Relaxed structures from a DFT study of the Σ19 (532)[-111] symmetric tilt grain boundary in fcc Ag

They can include metastable forms and reference structures, such as a clean host or a free molecule. Learned potentials proposed many of the starting structures, and made any amorphous part.

One form of the boundary (Ag76), relaxed in r2SCAN:
76
Lattice="7.1102 0 0 -2.3701 7.305 0 0 0 25.8771" pbc="T T T"
Ag 3.038 5.839 0.181
Ag 3.062 2.955 0.52
Ag 3.05 0.076 0.822
Ag 0.668 4.501 1.156
Ag 0.701 1.607 1.537
Ag -1.717 6.048 1.901
Ag 5.418 3.178 2.183
Ag 5.448 0.323 2.452
Ag 3.039 4.655 2.843
Ag 3.065 1.767 3.177
Ag 0.649 6.251 3.435
Ag 0.658 3.318 3.805
Ag 0.754 0.514 4.395
Ag 5.438 4.893 4.607
Ag 5.456 2.071 4.883
Ag 3.074 6.491 4.959
Ag 2.957 3.336 5.489
Ag 3.203 0.624 5.933
Ag 0.868 5.096 5.945
Ag 6.492 0.691 7.101
Ag 4.092 5.167 7.097
Ag -0.812 3.472 7.372
Ag -0.676 6.488 7.832
Ag 1.729 2.116 7.928
Ag 1.671 4.91 8.552
Ag 4.081 0.512 8.687
Ag 4.031 3.323 9.153
Ag 4.045 6.323 9.572
Ag 6.46 1.855 9.746
Ag -0.72 4.713 10.1
Ag 1.721 0.347 10.427
Ag 1.682 3.18 10.796
Ag 1.668 6.085 11.135
Ag 4.088 1.641 11.433
Ag 4.043 4.532 11.807
Ag 6.449 0.137 12.16
Ag -0.674 2.994 12.448
Ag -0.696 5.871 12.759
Ag 1.703 1.466 13.12
Ag 1.678 4.35 13.458
Ag 1.69 7.229 13.76
Ag 4.072 2.804 14.095
Ag 4.039 5.698 14.476
Ag 6.457 1.257 14.839
Ag -0.677 4.127 15.121
Ag -0.708 6.982 15.391
Ag 1.701 2.65 15.782
Ag 1.675 5.538 16.116
Ag 4.091 1.054 16.374
Ag 4.083 3.987 16.744
Ag 3.986 6.791 17.333
Ag -0.697 2.412 17.545
Ag -0.716 5.234 17.821
Ag 1.666 0.814 17.897
Ag 1.784 3.969 18.427
Ag 3.872 2.209 18.884
Ag 1.537 6.681 18.872
Ag 0.648 2.138 20.036
Ag -1.752 6.614 20.04
Ag 5.553 3.833 20.311
Ag 5.416 0.817 20.771
Ag 3.011 5.189 20.867
Ag 3.069 2.395 21.49
Ag 0.659 6.793 21.625
Ag 0.709 3.982 22.091
Ag 0.695 0.982 22.51
Ag -1.72 5.45 22.684
Ag 5.46 2.592 23.038
Ag 3.019 6.958 23.365
Ag 3.058 4.125 23.734
Ag 3.072 1.22 24.073
Ag 0.652 5.664 24.372
Ag 0.697 2.773 24.745
Ag -1.709 7.168 25.098
Ag 5.414 4.311 25.387
Ag 5.436 1.434 25.698

One form of the boundary (Ag76), relaxed in r2SCAN:
76
Lattice="7.1102 0 0 -2.3701 7.305 0 0 0 25.8768" pbc="T T T"
Ag 1.712 3.788 0.124
Ag 1.676 0.879 0.476
Ag -0.649 5.293 0.85
Ag -0.699 2.432 1.149
Ag 4.056 6.832 1.488
Ag 4.095 3.999 1.855
Ag 4.024 1.059 2.183
Ag 1.723 5.506 2.537
Ag 1.678 2.669 2.712
Ag -0.706 6.976 3.13
Ag -0.655 4.165 3.598
Ag 6.415 1.257 3.734
Ag 4.067 2.835 4.447
Ag 4.102 5.767 4.352
Ag 1.561 7.122 4.91
Ag 1.728 1.513 5.187
Ag 1.757 4.343 5.183
Ag 5.604 1.445 6.339
Ag 5.569 4.277 6.351
Ag -1.787 6.99 6.793
Ag 0.701 2.838 7.322
Ag 0.713 5.724 7.398
Ag 3.065 1.24 7.68
Ag 3.121 4.166 7.891
Ag 3.025 6.97 8.478
Ag 5.387 2.599 8.849
Ag -1.678 5.42 9.105
Ag 0.666 1.003 9.439
Ag 0.705 3.976 9.83
Ag 0.675 6.831 10.1
Ag 3.021 2.396 10.383
Ag 3.068 5.26 10.746
Ag 5.405 0.849 11.127
Ag 5.417 3.729 11.461
Ag -1.681 6.608 11.763
Ag 0.664 2.187 12.101
Ag 0.693 5.087 12.462
Ag 3.041 0.659 12.773
Ag 3.028 3.517 13.062
Ag 3.064 6.426 13.415
Ag 5.389 2.012 13.788
Ag 5.439 4.873 14.088
Ag 0.685 0.473 14.426
Ag 0.645 3.306 14.794
Ag 0.716 6.246 15.121
Ag 3.017 1.799 15.475
Ag 3.062 4.636 15.65
Ag 5.446 0.329 16.069
Ag 5.395 3.14 16.537
Ag -1.675 6.048 16.672
Ag 0.638 1.538 17.29
Ag 0.673 4.47 17.386
Ag 3.179 0.183 17.848
Ag 2.983 2.962 18.121
Ag 3.012 5.792 18.126
Ag -0.829 3.028 19.29
Ag -0.864 5.86 19.277
Ag 6.527 0.315 19.732
Ag 4.027 1.581 20.337
Ag 4.04 4.467 20.261
Ag 1.676 6.065 20.618
Ag 1.62 3.139 20.829
Ag 1.715 0.335 21.416
Ag -0.647 4.706 21.787
Ag 6.418 1.885 22.044
Ag 4.075 6.302 22.378
Ag 4.035 3.329 22.768
Ag 4.066 0.474 23.039
Ag 1.72 4.909 23.322
Ag 1.672 2.045 23.685
Ag -0.665 6.456 24.065
Ag -0.677 3.576 24.4
Ag 6.422 0.697 24.702
Ag 4.076 5.118 25.04
Ag 4.047 2.218 25.401
Ag 1.7 6.646 25.712

One form of the boundary (Ag76), relaxed in r2SCAN:
76
Lattice="7.1102 0 0 -2.3701 7.305 0 0 0 25.8767" pbc="T T T"
Ag 2.86 5.871 0.2
Ag 2.883 2.993 0.511
Ag 2.895 0.136 0.799
Ag 0.489 4.532 1.152
Ag 0.534 1.64 1.526
Ag -1.886 6.085 1.825
Ag 5.239 3.18 2.163
Ag 5.278 0.347 2.532
Ag 2.837 4.713 2.859
Ag 2.907 1.855 3.213
Ag 0.492 6.322 3.387
Ag 0.477 3.323 3.806
Ag 0.528 0.512 4.273
Ag 5.228 4.909 4.408
Ag 5.286 2.115 5.029
Ag 2.88 6.488 5.125
Ag 2.744 3.471 5.586
Ag 2.939 0.691 5.858
Ag 0.54 5.167 5.862
Ag 6.757 0.624 7.026
Ag 4.422 5.096 7.014
Ag -0.599 3.336 7.47
Ag -0.482 6.491 7.999
Ag 1.9 2.071 8.075
Ag 1.882 4.893 8.353
Ag 4.308 0.514 8.565
Ag 4.212 3.318 9.153
Ag 4.203 6.251 9.524
Ag -0.491 1.767 9.781
Ag -0.517 4.655 10.115
Ag 1.892 0.323 10.506
Ag 1.861 3.178 10.776
Ag 1.837 6.048 11.058
Ag 4.255 1.607 11.422
Ag 4.222 4.501 11.802
Ag 6.604 0.076 12.137
Ag -0.495 2.955 12.439
Ag -0.519 5.839 12.777
Ag 1.88 1.434 13.138
Ag 1.857 4.312 13.449
Ag 1.845 7.169 13.738
Ag 4.251 2.773 14.09
Ag 4.206 5.665 14.464
Ag 6.626 1.22 14.763
Ag -0.499 4.125 15.101
Ag -0.538 6.958 15.47
Ag 1.903 2.592 15.797
Ag 1.834 5.45 16.151
Ag 4.248 0.983 16.326
Ag 4.263 3.982 16.744
Ag 4.212 6.793 17.211
Ag -0.488 2.396 17.346
Ag -0.546 5.19 17.968
Ag 1.86 0.817 18.064
Ag 1.996 3.834 18.525
Ag 4.2 2.138 18.801
Ag 1.801 6.614 18.796
Ag 0.318 2.209 19.952
Ag -2.016 6.681 19.964
Ag 5.34 3.969 20.408
Ag 5.222 0.814 20.938
Ag 2.84 5.234 21.014
Ag 2.859 2.412 21.292
Ag 0.432 6.791 21.503
Ag 0.528 3.987 22.092
Ag 0.537 1.054 22.462
Ag 5.231 5.538 22.72
Ag 5.258 2.65 23.054
Ag 2.849 6.982 23.444
Ag 2.879 4.127 23.714
Ag 2.903 1.257 23.997
Ag 0.485 5.698 24.36
Ag 0.518 2.804 24.741
Ag -1.864 7.229 25.075
Ag 5.235 4.35 25.377
Ag 5.259 1.466 25.716

One form of the boundary (Ag154), relaxed in r2SCAN:
154
Lattice="9.4802 -7.305 0 4.7401 7.305 0 0 0 26.2896" pbc="T T T"
Ag 12.23 0.038 0.059
Ag 5.127 -0.019 0.206
Ag 12.221 -2.853 0.435
Ag 5.107 -2.876 0.482
Ag 2.759 1.572 0.775
Ag 9.863 1.585 0.762
Ag 9.871 -1.261 1.033
Ag 2.759 -1.332 1.148
Ag 9.85 -4.184 1.398
Ag 7.473 3.077 1.518
Ag 0.391 0.213 1.743
Ag 7.514 0.208 1.835
Ag 7.466 -2.641 2.028
Ag 5.106 4.641 2.082
Ag 7.484 -5.555 2.368
Ag 5.128 1.714 2.476
Ag 12.244 -1.078 2.785
Ag 5.122 -1.142 2.909
Ag 2.718 3.3 3.12
Ag 9.808 3.291 3.165
Ag 2.767 0.42 3.436
Ag 9.895 0.476 3.473
Ag 9.85 -2.38 3.604
Ag 7.495 4.799 3.821
Ag 9.829 -5.415 4.03
Ag 7.477 1.91 4.248
Ag 5.12 6.368 4.422
Ag 7.485 -0.955 4.483
Ag 7.456 -3.834 4.576
Ag 5.155 3.472 4.644
Ag 5.143 0.655 5.34
Ag 12.303 0.683 5.321
Ag 12.257 -2.25 5.447
Ag 5.049 -2.3 5.63
Ag 2.611 2.083 5.809
Ag 9.746 2.14 5.904
Ag 2.753 -0.726 5.987
Ag 9.906 -0.701 6.029
Ag 9.852 -3.54 6.054
Ag 6.977 -3.64 7.212
Ag 6.888 -0.742 7.208
Ag 6.914 2.106 7.164
Ag 4.474 3.552 7.202
Ag 4.562 6.405 7.183
Ag 8.992 -5.509 7.65
Ag 6.8 4.868 7.963
Ag 9.121 -2.196 8.264
Ag 2.014 0.586 8.288
Ag 9.132 0.659 8.328
Ag 11.432 -3.871 8.485
Ag 9.168 3.469 8.459
Ag 4.409 -0.977 8.608
Ag 11.577 -0.911 8.646
Ag 4.378 1.812 9.263
Ag 11.46 1.883 9.357
Ag 4.34 4.777 9.648
Ag 6.693 -2.468 9.71
Ag 6.734 0.355 9.856
Ag 9.102 -7.013 9.969
Ag 6.743 3.174 10.158
Ag 9.087 -4.101 10.286
Ag 2.026 -1.194 10.54
Ag 9.106 -1.083 10.736
Ag 1.993 1.72 10.909
Ag 9.102 1.753 10.967
Ag 4.338 -2.72 11.202
Ag 11.443 -2.695 11.189
Ag 4.376 0.114 11.51
Ag 11.48 0.164 11.613
Ag 4.361 3.023 11.897
Ag 6.73 -4.232 11.995
Ag 6.723 -1.358 12.326
Ag 4.358 5.909 12.265
Ag 6.729 1.494 12.543
Ag 9.102 -5.795 12.593
Ag 6.737 4.371 12.847
Ag 9.109 -2.897 12.943
Ag 1.991 -0.038 13.204
Ag 9.093 0.019 13.351
Ag 1.999 2.853 13.58
Ag 9.113 2.876 13.627
Ag 4.357 -1.585 13.907
Ag 11.461 -1.572 13.92
Ag 4.349 1.261 14.178
Ag 11.461 1.332 14.293
Ag 4.37 4.184 14.543
Ag 6.747 -3.077 14.663
Ag 13.83 -0.213 14.887
Ag 6.706 -0.208 14.98
Ag 9.114 -4.641 15.226
Ag 6.754 2.641 15.173
Ag 6.736 5.555 15.513
Ag 9.092 -1.714 15.621
Ag 1.976 1.078 15.93
Ag 9.098 1.142 16.053
Ag 4.412 -3.291 16.31
Ag 11.503 -3.3 16.265
Ag 4.325 -0.476 16.617
Ag 11.453 -0.42 16.581
Ag 4.371 2.38 16.749
Ag 6.725 -4.799 16.966
Ag 4.391 5.415 17.175
Ag 6.744 -1.91 17.393
Ag 9.101 -6.368 17.566
Ag 6.735 0.955 17.628
Ag 6.765 3.834 17.721
Ag 9.065 -3.472 17.789
Ag 1.917 -0.683 18.466
Ag 9.078 -0.655 18.485
Ag 1.964 2.25 18.592
Ag 9.172 2.3 18.774
Ag 4.475 -2.14 19.049
Ag 11.609 -2.083 18.954
Ag 11.467 0.726 19.132
Ag 4.314 0.701 19.173
Ag 4.368 3.54 19.199
Ag 9.658 -6.405 20.328
Ag 9.746 -3.552 20.347
Ag 7.306 -2.106 20.309
Ag 7.332 0.742 20.353
Ag 7.243 3.64 20.356
Ag 5.229 5.509 20.794
Ag 7.421 -4.868 21.108
Ag 12.207 -0.586 21.432
Ag 5.099 2.196 21.408
Ag 5.088 -0.659 21.473
Ag 5.053 -3.469 21.604
Ag 2.788 3.871 21.63
Ag 2.643 0.911 21.791
Ag 9.811 0.977 21.753
Ag 9.842 -1.812 22.408
Ag 2.761 -1.883 22.502
Ag 9.88 -4.777 22.793
Ag 7.527 2.468 22.855
Ag 7.486 -0.355 23.001
Ag 0.378 -0.292 23.114
Ag 7.478 -3.174 23.303
Ag 5.133 4.101 23.431
Ag 12.194 1.194 23.685
Ag 5.114 1.083 23.881
Ag 5.119 -1.753 24.112
Ag 12.227 -1.72 24.054
Ag 2.778 2.695 24.334
Ag 9.882 2.72 24.347
Ag 9.845 -0.114 24.655
Ag 2.74 -0.164 24.758
Ag 9.86 -3.023 25.042
Ag 7.49 4.232 25.14
Ag 9.863 -5.909 25.41
Ag 7.497 1.358 25.471
Ag 7.491 -1.494 25.687
Ag 5.118 5.795 25.738
Ag 7.483 -4.371 25.992
Ag 5.111 2.897 26.088

One form of the boundary (Ag76), relaxed in r2SCAN:
76
Lattice="7.1102 0 0 -2.3701 7.305 0 0 0 25.877" pbc="T T T"
Ag 4.048 5.695 0.176
Ag 4.082 2.801 0.557
Ag 1.699 7.226 0.892
Ag 1.688 4.347 1.193
Ag 1.712 1.463 1.531
Ag -0.687 5.869 1.892
Ag -0.664 2.991 2.203
Ag 6.458 0.134 2.492
Ag 4.052 4.53 2.845
Ag 4.097 1.638 3.219
Ag 1.676 6.082 3.518
Ag 1.691 3.178 3.856
Ag 1.73 0.345 4.223
Ag -0.711 4.71 4.551
Ag 6.468 1.852 4.906
Ag 4.052 6.32 5.081
Ag 4.038 3.322 5.499
Ag 4.088 0.51 5.968
Ag 1.677 4.908 6.104
Ag 1.734 2.114 6.718
Ag -0.672 6.487 6.814
Ag -0.808 3.468 7.278
Ag 6.499 0.69 7.553
Ag 4.099 5.165 7.557
Ag 3.194 0.626 8.72
Ag 0.86 5.099 8.708
Ag 2.949 3.339 9.161
Ag 3.067 6.492 9.69
Ag 5.448 2.072 9.766
Ag 5.43 4.894 10.05
Ag 0.746 0.515 10.26
Ag 0.649 3.319 10.846
Ag 0.642 6.254 11.218
Ag 3.057 1.77 11.474
Ag 3.029 4.658 11.808
Ag 5.439 0.325 12.197
Ag 5.408 3.18 12.469
Ag -1.726 6.05 12.752
Ag 0.692 1.61 13.115
Ag 0.658 4.504 13.495
Ag 3.041 0.079 13.83
Ag 3.052 2.958 14.132
Ag 3.028 5.842 14.47
Ag 5.427 1.436 14.83
Ag 5.404 4.314 15.142
Ag -1.718 7.171 15.431
Ag 0.688 2.775 15.783
Ag 0.643 5.667 16.157
Ag 3.064 1.223 16.457
Ag 3.049 4.127 16.795
Ag 3.01 6.96 17.161
Ag 5.451 2.595 17.49
Ag -1.727 5.453 17.844
Ag 0.688 0.985 18.019
Ag 0.702 3.983 18.438
Ag 0.652 6.795 18.907
Ag 3.063 2.397 19.042
Ag 3.006 5.191 19.657
Ag 5.412 0.818 19.752
Ag 5.548 3.837 20.216
Ag 0.641 2.14 20.495
Ag -1.759 6.615 20.491
Ag 3.88 2.206 21.647
Ag 1.546 6.679 21.659
Ag 1.792 3.966 22.1
Ag 1.673 0.813 22.629
Ag -0.708 5.233 22.704
Ag -0.69 2.411 22.988
Ag 3.995 6.79 23.199
Ag 4.091 3.986 23.785
Ag 4.099 1.051 24.156
Ag 1.683 5.535 24.412
Ag 1.711 2.647 24.746
Ag -0.699 6.98 25.136
Ag -0.668 4.125 25.407
Ag 6.466 1.255 25.691

One form of the boundary (Ag154), relaxed in r2SCAN:
154
Lattice="7.1102 0 0 2.3701 14.61 0 0 0 26.2747" pbc="T T T"
Ag 7.907 14.601 0.033
Ag 3.176 7.289 0.083
Ag 7.875 11.688 0.403
Ag 3.226 4.394 0.481
Ag 7.881 8.808 0.74
Ag 3.205 1.498 0.801
Ag 5.511 13.235 1.017
Ag 7.942 5.929 1.065
Ag 0.853 3.047 1.421
Ag 5.489 10.352 1.355
Ag 0.833 0.125 1.792
Ag 5.537 7.456 1.759
Ag 3.094 11.881 2.112
Ag 5.571 4.617 2.156
Ag 5.586 1.753 2.392
Ag 3.125 9.025 2.395
Ag 7.902 13.503 2.621
Ag 3.232 6.143 2.779
Ag 7.847 10.495 3.065
Ag 3.228 3.192 3.164
Ag 7.885 7.603 3.38
Ag 3.199 0.354 3.473
Ag 5.451 12.129 3.619
Ag 0.837 4.796 3.683
Ag 0.868 1.825 4.035
Ag 5.463 9.183 4.007
Ag 5.623 6.392 4.742
Ag 3.231 13.643 4.666
Ag 5.626 3.477 4.849
Ag 3.114 10.74 4.85
Ag 5.591 0.655 5.009
Ag 3.161 7.906 5.049
Ag 7.868 12.395 5.094
Ag 3.289 4.902 5.354
Ag 7.733 9.109 5.704
Ag 1.006 3.531 6.122
Ag 8.122 6.399 6.137
Ag 5.695 10.998 6.121
Ag 5.677 13.902 6.137
Ag 3.42 2.13 6.197
Ag 3.963 6.605 7.341
Ag 8.695 11.056 7.272
Ag 8.693 13.898 7.309
Ag 6.135 2.126 7.449
Ag 3.867 9.421 7.502
Ag 6.241 4.99 7.724
Ag 3.956 12.395 7.861
Ag 1.584 0.713 8.008
Ag 6.372 7.948 8.014
Ag 1.603 3.506 8.689
Ag 6.283 10.772 8.749
Ag 1.566 6.356 8.877
Ag 6.297 13.692 8.881
Ag 3.916 1.943 9.132
Ag 1.535 9.174 9.27
Ag 3.961 4.823 9.517
Ag 8.64 12.224 9.721
Ag 6.326 0.477 9.869
Ag 3.958 7.74 9.89
Ag 6.299 3.31 10.155
Ag 3.867 10.607 10.211
Ag 6.317 6.19 10.454
Ag 3.937 13.521 10.512
Ag 1.589 1.752 10.878
Ag 6.28 9.034 10.938
Ag 1.588 4.657 11.244
Ag 6.251 11.967 11.309
Ag 3.962 0.228 11.529
Ag 1.566 7.507 11.56
Ag 3.964 3.107 11.827
Ag 8.624 10.406 11.914
Ag 3.972 5.999 12.196
Ag 8.66 13.336 12.286
Ag 6.342 1.596 12.55
Ag 3.912 8.876 12.57
Ag 6.339 4.457 12.844
Ag 3.886 11.739 12.888
Ag 1.573 0.009 13.17
Ag 6.304 7.321 13.221
Ag 1.605 2.922 13.541
Ag 6.254 10.216 13.618
Ag 1.599 5.802 13.878
Ag 6.276 13.111 13.939
Ag 3.969 1.375 14.154
Ag 1.538 8.681 14.202
Ag 3.991 4.258 14.492
Ag 8.627 11.563 14.558
Ag 3.943 7.154 14.896
Ag 8.647 14.485 14.929
Ag 6.386 2.729 15.249
Ag 3.91 9.992 15.293
Ag 6.355 5.585 15.533
Ag 3.894 12.857 15.529
Ag 1.579 1.107 15.758
Ag 6.248 8.467 15.916
Ag 1.633 4.115 16.203
Ag 6.252 11.418 16.302
Ag 1.595 7.007 16.517
Ag 6.281 14.256 16.611
Ag 4.03 2.481 16.756
Ag 8.643 9.814 16.82
Ag 4.018 5.427 17.144
Ag 8.612 12.785 17.173
Ag 6.25 0.967 17.803
Ag 3.857 8.218 17.879
Ag 6.366 3.87 17.987
Ag 3.854 11.133 17.986
Ag 3.889 13.955 18.147
Ag 1.612 2.215 18.231
Ag 6.319 6.704 18.186
Ag 6.191 9.708 18.491
Ag 1.747 5.501 18.841
Ag 3.803 0.708 19.274
Ag 3.785 3.612 19.259
Ag 1.359 8.211 19.274
Ag 8.474 11.079 19.259
Ag 6.06 12.48 19.335
Ag 0.787 0.712 20.447
Ag 0.785 3.554 20.409
Ag 5.517 8.005 20.478
Ag 5.613 5.189 20.64
Ag 3.345 12.484 20.586
Ag 3.24 9.62 20.861
Ag 5.524 2.215 20.998
Ag 7.896 13.897 21.145
Ag 3.108 6.662 21.151
Ag 7.877 11.104 21.826
Ag 3.198 3.838 21.887
Ag 3.183 0.918 22.018
Ag 7.914 8.254 22.014
Ag 5.564 12.667 22.269
Ag 7.945 5.436 22.407
Ag 5.519 9.787 22.654
Ag 0.841 2.386 22.859
Ag 5.523 6.87 23.028
Ag 3.154 14.133 23.006
Ag 5.613 4.003 23.348
Ag 3.181 11.3 23.293
Ag 5.544 1.089 23.65
Ag 3.163 8.42 23.592
Ag 7.891 12.858 24.015
Ag 3.201 5.576 24.076
Ag 3.23 2.643 24.447
Ag 7.893 9.953 24.381
Ag 7.914 7.103 24.698
Ag 5.518 14.382 24.666
Ag 5.516 11.503 24.965
Ag 0.856 4.204 25.052
Ag 5.508 8.611 25.333
Ag 0.82 1.274 25.423
Ag 5.568 5.734 25.707
Ag 3.138 13.014 25.688
Ag 5.594 2.871 26.025
Ag 3.141 10.152 25.981

The cleaved cell (Ag76), relaxed in r2SCAN:
76
Lattice="7.1102 0 0 -2.3701 7.305 0 0 0 38.8771" pbc="T T F"
Ag 4.019 5.164 6.925
Ag 6.378 0.703 7.218
Ag -0.779 3.57 7.491
Ag -0.755 6.47 7.778
Ag 1.594 2.059 8.079
Ag 1.588 4.933 8.367
Ag 3.948 0.502 8.682
Ag 3.935 3.341 9.043
Ag 3.939 6.269 9.467
Ag 6.322 1.856 9.78
Ag -0.769 4.742 10.102
Ag 1.617 0.334 10.426
Ag 1.615 3.217 10.761
Ag 1.606 6.094 11.086
Ag 3.986 1.673 11.412
Ag 3.988 4.547 11.762
Ag 6.372 0.129 12.112
Ag -0.735 2.999 12.439
Ag -0.746 5.887 12.754
Ag 1.632 1.486 13.109
Ag 1.629 4.375 13.438
Ag 1.64 7.256 13.74
Ag 4.016 2.822 14.084
Ag 3.995 5.711 14.457
Ag 6.41 1.263 14.84
Ag -0.725 4.126 15.112
Ag -0.75 6.994 15.372
Ag 1.654 2.679 15.782
Ag 1.642 5.578 16.108
Ag 4.058 1.086 16.395
Ag 4.039 4.004 16.749
Ag 3.929 6.8 17.39
Ag -0.738 2.421 17.607
Ag -0.758 5.254 17.785
Ag 1.621 0.825 17.863
Ag 1.733 4.025 18.413
Ag 3.809 2.253 18.921
Ag 1.473 6.719 18.908
Ag 0.79 2.138 20.07
Ag -1.621 6.608 20.078
Ag 5.649 3.803 20.297
Ag 5.513 0.818 20.718
Ag 3.099 5.182 20.825
Ag 3.184 2.394 21.565
Ag 0.774 6.799 21.68
Ag 0.812 3.991 22.11
Ag 0.799 0.968 22.533
Ag -1.627 5.425 22.688
Ag 5.576 2.571 23.052
Ag 3.12 6.952 23.359
Ag 3.152 4.121 23.782
Ag 3.173 1.208 24.145
Ag 0.747 5.658 24.425
Ag 0.792 2.768 24.782
Ag -1.617 7.158 25.121
Ag 5.508 4.292 25.416
Ag 5.525 1.413 25.751
Ag 3.12 5.845 26.086
Ag 3.146 2.954 26.454
Ag 3.13 0.066 26.789
Ag 0.753 4.487 27.111
Ag 0.755 1.607 27.45
Ag -1.636 6.022 27.775
Ag 5.495 3.148 28.11
Ag 5.493 0.27 28.443
Ag 3.104 4.689 28.768
Ag 3.086 1.801 29.102
Ag 0.697 6.205 29.413
Ag 0.699 3.278 29.829
Ag 0.71 0.437 30.183
Ag 5.459 4.869 30.502
Ag 5.467 1.995 30.795
Ag 3.117 6.41 31.096
Ag 3.095 3.511 31.384
Ag 3.136 0.642 31.659
Ag 0.78 5.101 31.952

The cleaved cell (Ag76), relaxed in r2SCAN:
76
Lattice="7.1102 0 0 -2.3701 7.305 0 0 0 38.8771" pbc="T T F"
Ag 1.673 6.613 6.769
Ag 4.001 5.135 7.355
Ag 6.346 0.694 7.641
Ag -0.79 3.553 7.941
Ag -0.755 6.442 8.21
Ag 1.587 2.006 8.53
Ag 1.581 4.845 8.884
Ag 3.941 0.516 9.235
Ag 3.951 3.335 9.521
Ag 3.968 6.244 9.941
Ag 6.343 1.832 10.243
Ag -0.767 4.714 10.579
Ag 1.613 0.297 10.915
Ag 1.626 3.181 11.232
Ag 1.614 6.057 11.568
Ag 3.997 1.647 11.892
Ag 3.992 4.519 12.247
Ag 6.371 0.107 12.595
Ag -0.729 2.973 12.915
Ag -0.744 5.856 13.243
Ag 1.638 1.461 13.589
Ag 1.635 4.341 13.921
Ag 1.642 7.223 14.223
Ag 4.025 2.79 14.564
Ag 4 5.685 14.938
Ag 6.421 1.239 15.325
Ag -0.713 4.098 15.602
Ag -0.742 6.971 15.865
Ag 1.667 2.648 16.269
Ag 1.649 5.546 16.595
Ag 4.066 1.054 16.873
Ag 4.05 3.976 17.223
Ag 3.941 6.774 17.868
Ag -0.726 2.397 18.076
Ag -0.747 5.228 18.281
Ag 1.634 0.802 18.362
Ag 1.757 3.997 18.905
Ag 3.827 2.22 19.395
Ag 1.489 6.691 19.395
Ag 0.75 2.128 20.548
Ag -1.653 6.594 20.56
Ag 5.618 3.794 20.794
Ag 5.486 0.805 21.229
Ag 3.075 5.178 21.34
Ag 3.155 2.386 22.031
Ag 0.743 6.788 22.159
Ag 0.784 3.976 22.601
Ag 0.77 0.958 23.015
Ag -1.653 5.416 23.183
Ag 5.544 2.563 23.548
Ag 3.089 6.937 23.862
Ag 3.125 4.104 24.27
Ag 3.14 1.199 24.623
Ag 0.719 5.649 24.91
Ag 0.761 2.756 25.268
Ag -1.648 7.145 25.605
Ag 5.48 4.28 25.913
Ag 5.488 1.399 26.232
Ag 3.094 5.824 26.58
Ag 3.113 2.938 26.944
Ag 3.093 0.046 27.276
Ag 0.719 4.48 27.599
Ag 0.714 1.595 27.927
Ag -1.656 6.015 28.272
Ag 5.466 3.133 28.599
Ag 5.446 0.25 28.915
Ag 3.052 4.673 29.246
Ag 3.039 1.769 29.569
Ag 0.668 6.147 29.985
Ag 0.678 3.306 30.34
Ag 0.687 0.436 30.654
Ag 5.435 4.863 30.949
Ag 5.453 1.97 31.247
Ag 3.061 6.381 31.537
Ag 3.102 3.513 31.804
Ag 3.114 0.666 32.108
